Relaxed surfaces of Li2SrSnTe4 (I-42m)

Miller indices refer to the conventional cell with roughly a = 7.7 Å, c = 8.7 Å. A slab's termination, or an adsorbate's site, needn't be the most stable one. Unless it was free, the lattice is the bulk crystal's, which may come from another functional.

A (100) slab (6 Li, 3 Sn, 3 Sr and 12 Te atoms), relaxed in r2SCAN:
24
Lattice="7.6665 0 0 0 8.8178 0 0 0 26.2655" pbc="T T F"
Te 6.348 2.465 7.585
Te 1.319 6.352 7.585
Sn 0 4.409 8.987
Li 4.296 2.683 9.405
Li 3.371 6.135 9.405
Sr 0 0 9.519
Te 1.748 2.973 10.654
Te 5.918 5.845 10.654
Te 5.495 1.594 11.631
Te 2.172 7.224 11.631
Sn 3.833 0 13.133
Li 0 2.381 13.133
Sr 3.833 4.409 13.133
Li 0 6.437 13.133
Te 2.172 1.594 14.634
Te 5.495 7.224 14.634
Te 5.918 2.973 15.611
Te 1.748 5.845 15.611
Sr 0 0 16.747
Li 3.371 2.683 16.861
Li 4.296 6.135 16.861
Sn 0 4.409 17.279
Te 1.319 2.465 18.681
Te 6.348 6.352 18.681

A (110) slab (6 Li, 3 Sn, 3 Sr and 12 Te atoms), relaxed in r2SCAN:
24
Lattice="6.9876 0 0 -1.4238 6.841 0 0 0 31.6632" pbc="T T F"
Te 1.108 1.531 8.235
Li 1.013 6.054 8.489
Te -0.569 4.36 10.147
Te 4.305 0.107 10.379
Sn 0.068 0.163 10.371
Sr 2.876 3.273 10.617
Te 1.001 1.28 12.728
Li -0.516 3.625 13.015
Li 2.134 6.835 13.11
Te 3.91 4.664 13.571
Sr 0.082 0.071 15.832
Te 3.641 0.78 15.832
Sn 2.928 3.432 15.832
Te 0.188 3.726 15.832
Te 3.91 4.664 18.092
Li -0.516 3.625 18.649
Li 2.134 6.835 18.553
Te 1.001 1.28 18.936
Sr 2.876 3.273 21.046
Te 4.305 0.107 21.284
Sn 0.068 0.163 21.292
Te -0.569 4.36 21.516
Li 1.013 6.054 23.174
Te 1.108 1.531 23.428

A (001) slab (6 Li, 3 Sn, 3 Sr and 12 Te atoms), relaxed in r2SCAN:
24
Lattice="7.6665 0 0 0 7.6665 0 0 0 28.6268" pbc="T T F"
Te 2.091 2.147 8.273
Li 0 3.833 8.258
Te 5.576 5.519 8.273
Sn 3.833 3.833 9.616
Sr 0 0 10.213
Te 5.401 2.281 11.323
Te 2.265 5.385 11.323
Li 3.833 0 11.92
Li 0 3.833 12.053
Te 1.621 1.618 12.786
Te 6.046 6.049 12.786
Sn 0 0 14.313
Sr 3.833 3.833 14.313
Te 6.046 1.618 15.84
Te 1.621 6.049 15.84
Li 0 3.833 16.574
Li 3.833 0 16.706
Te 2.265 2.281 17.303
Te 5.401 5.385 17.303
Sr 0 0 18.414
Sn 3.833 3.833 19.011
Te 5.576 2.147 20.354
Li 0 3.833 20.368
Te 2.091 5.519 20.354

A (301) slab (10 Li, 5 Sn, 5 Sr and 20 Te atoms), relaxed in r2SCAN with the first 17 atoms held:
40
Lattice="7.6665 0 0 3.8333 13.771 0 0 0 29.1623" pbc="T T F"
Sn 7.667 10.57 12.127
Te 2.234 4.21 12.609
Li 3.833 12.687 12.74
Te 9.266 8.621 13.227
Sr 3.833 1.034 13.354
Te 5.433 7.217 13.481
Li 7.667 3.151 13.968
Te 6.067 11.629 14.099
Sn 3.833 5.268 14.581
Te 9.9 12.679 15.064
Li 7.667 7.386 15.195
Te 5.433 3.319 15.682
Sr 3.833 9.503 15.808
Te 1.6 1.916 15.935
Li 7.667 11.62 16.422
Te 2.234 6.327 16.553
Sn 3.833 13.738 17.036
Te 5.513 1.617 7.891
Te 1.374 4.376 8.743
Li 7.701 13.68 9.247
Sn 7.501 2.28 9.638
Li 3.809 3.139 9.567
Te 6.275 9.272 10.162
Te 1.583 0.411 10.803
Sr 7.625 6.206 11.101
Te 9.263 12.575 11.209
Te 5.944 3.3 11.727
Li 4.041 8.866 11.736
Li 4.056 1.712 17.308
Sr 7.647 4.282 17.961
Te 5.931 7.388 17.955
Te 5.579 11.873 18.205
Te 9.739 9.856 18.704
Li 3.378 6.615 18.985
Te 6.102 1.033 19.14
Li 4.781 9.669 19.705
Sn 7.856 8.091 19.869
Sr 8.115 12.159 20.213
Te 9.031 5.768 20.691
Te 6.656 9.658 21.776
